Relaxed surfaces of GeO2 (Pa-3)

Miller indices refer to the conventional cell with roughly a = 4.7 Å. A slab's termination, or an adsorbate's site, needn't be the most stable one. Unless it was free, the lattice is the bulk crystal's, which may come from another functional.

A (111) slab (32 Ge and 64 O atoms), relaxed in r2SCAN:
96
Lattice="6.6379 0 0 0 11.4973 0 0 0 23.8927" pbc="T T F"
O 4.689 3.693 6.499
O 2.762 1.864 6.667
O 1.036 6.4 6.743
O 4.942 0.38 6.792
O 4.916 7.325 6.782
O 0.357 9.332 6.794
O 0.692 3.603 7
O 3.059 9.787 7.009
Ge 4.409 2.028 7.086
Ge 6.603 7.692 7.105
O 0.748 0.453 7.231
Ge 1.374 2.075 7.726
O 3.255 5.659 7.71
Ge 1.506 10.438 7.702
Ge 1.396 4.996 7.935
Ge 3.637 7.572 8.038
Ge 4.335 10.704 7.966
Ge 4.726 4.534 8.068
O 6.151 5.521 8.608
O 4.933 9.058 8.626
O 5.089 2.635 8.673
O 2.005 8.066 8.652
O 2.87 0.002 8.771
O 2.151 3.369 8.873
O 0.85 10.123 9.444
O 0.777 1.527 9.568
O 5.067 11.434 9.566
O 1.639 5.655 9.703
O 4.131 7.104 9.729
O 4.218 4.466 9.837
O 6.618 7.654 10.397
Ge 1.642 8.624 10.418
Ge 0.043 0.032 10.461
Ge 3.359 0.046 10.544
O 6.622 3.812 10.498
Ge 4.974 8.627 10.523
O 3.306 9.565 10.488
O 3.341 1.92 10.609
Ge 1.646 2.853 10.581
Ge 4.968 2.874 10.571
Ge 6.621 5.703 10.589
Ge 3.286 5.751 10.753
O 1.685 0.209 11.437
O 5.642 1.353 11.448
O 6.01 9.926 11.409
O 2.255 7.104 11.518
O 2.607 4.169 11.58
O 5.046 5.976 11.614
O 1.592 9.339 12.199
O 4.03 11.146 12.233
O 4.382 8.211 12.295
O 0.996 2.464 12.365
O 4.952 3.609 12.377
O 0.627 5.389 12.404
Ge 3.351 9.564 13.06
Ge 1.669 0.944 13.242
Ge 4.991 0.965 13.232
O 3.296 1.898 13.204
Ge 0.016 9.611 13.224
O 0.015 0.006 13.315
Ge 3.278 3.772 13.269
O 3.331 5.75 13.325
Ge 1.663 6.688 13.29
Ge 6.594 3.785 13.352
Ge 4.996 6.691 13.395
O 0.019 7.661 13.417
O 2.419 10.849 13.976
O 2.506 8.211 14.084
O 4.998 9.66 14.11
O 5.86 2.291 14.245
O 1.57 3.881 14.247
O 5.787 5.192 14.369
O 4.486 0.449 14.94
O 3.767 3.816 15.042
O 1.549 1.183 15.14
O 1.704 6.257 15.187
O 4.632 7.249 15.161
O 0.487 9.793 15.205
Ge 1.911 10.781 15.745
Ge 2.302 4.611 15.847
Ge 3 7.743 15.775
Ge 5.241 10.319 15.879
Ge 5.263 1.743 16.087
Ge 5.131 4.877 16.111
O 3.382 9.656 16.103
O 5.889 3.365 16.583
Ge 2.228 1.79 16.727
Ge 0.035 7.623 16.708
O 5.945 0.215 16.813
O 3.579 5.528 16.804
O 1.695 3.438 17.021
O 6.28 5.983 17.02
O 1.721 7.99 17.032
O 3.875 1.954 17.146
O 5.601 8.915 17.07
O 1.948 0.125 17.314

A (110) slab (32 Ge and 64 O atoms), relaxed in r2SCAN with the first 36 atoms held:
96
Lattice="8.1298 0 0 2.7099 7.6648 0 0 0 27.1759" pbc="T T F"
O 7.198 1.317 11.306
O 4.488 5.15 11.306
Ge 5.42 0.958 11.928
O 2.794 2.874 11.928
O 5.335 2.874 11.928
Ge 8.13 2.874 11.928
Ge 2.71 4.791 11.928
O 2.625 6.707 11.928
Ge 5.42 6.707 11.928
O 8.214 6.707 11.928
O 3.641 0.599 12.551
O 9.061 4.431 12.551
O 0.931 1.557 12.966
O 6.351 5.389 12.966
Ge 0 0 13.588
O 6.351 0.718 13.588
Ge 2.71 1.916 13.588
O 7.198 3.114 13.588
Ge 5.42 3.832 13.588
O 3.641 4.551 13.588
Ge 8.13 5.749 13.588
O 4.488 6.946 13.588
O 4.488 2.275 14.21
O 9.908 6.108 14.21
O 1.778 3.234 14.625
O 7.198 7.066 14.625
O 2.625 0.958 15.247
Ge 5.42 0.958 15.247
O 8.214 0.958 15.247
Ge 8.13 2.874 15.247
Ge 2.71 4.791 15.247
O 5.504 4.791 15.247
O 8.045 4.791 15.247
Ge 5.42 6.707 15.247
O 6.351 2.515 15.87
O 3.641 6.348 15.87
O 7.513 3.681 6.724
O 4.991 6.875 6.817
O 10.08 7.459 6.789
O 4.831 2.329 6.933
O 1.156 1.905 7.009
Ge 0.89 0.209 7.22
O 1.892 4.743 7.288
Ge 6.004 3.497 7.476
Ge 9.217 6.28 7.823
O 7.554 7.267 7.765
Ge 8.958 3.43 7.899
Ge 4.79 1.339 8.466
O 5.462 4.862 8.538
Ge 5.772 6.722 8.465
O 3.007 0.956 8.628
O 8.102 5.041 8.713
O 3.666 7.108 8.893
O 6.227 2.495 9.01
O 3.796 3.232 9.521
O 9.333 7.166 9.495
O 1.05 2.525 9.658
Ge 2.72 1.941 10.226
O 6.406 6.395 10.24
O 4.588 1.066 10.34
Ge 5.354 3.81 10.266
O 1.844 4.949 10.385
Ge 8.265 5.612 10.417
Ge 2.755 7.651 10.363
O 7.226 4.08 10.87
O 1.794 0.407 10.961
O 8.97 7.391 16.236
O 3.594 3.551 16.356
Ge 2.735 2.021 16.84
Ge 8.042 5.837 16.825
O 6.252 6.414 16.837
O 4.42 1.174 16.909
O 9.001 2.627 16.926
Ge 10.683 7.352 16.879
O 9.875 5.395 16.974
Ge 5.341 4.235 17.094
O 7.196 4.375 17.625
O 3.959 7.662 17.971
O 7.163 0.947 18.222
Ge 7.592 2.722 18.191
O 4.329 5.032 18.266
Ge 5.315 1.051 18.501
O 5.73 2.83 18.546
O 8.141 6.721 18.506
O 2.96 2.075 18.612
Ge 4.286 6.483 19.33
O 8.678 3.097 19.574
Ge 1.931 1.922 20.017
O 2.71 5.962 20.078
Ge 7.371 6.575 20.115
O 4.793 0.691 20.191
O 5.783 5.959 20.206
Ge 1.659 4.665 20.445
O 1.55 0.357 20.534
O 2.426 3.243 21.133
O 8.366 5.464 21.067
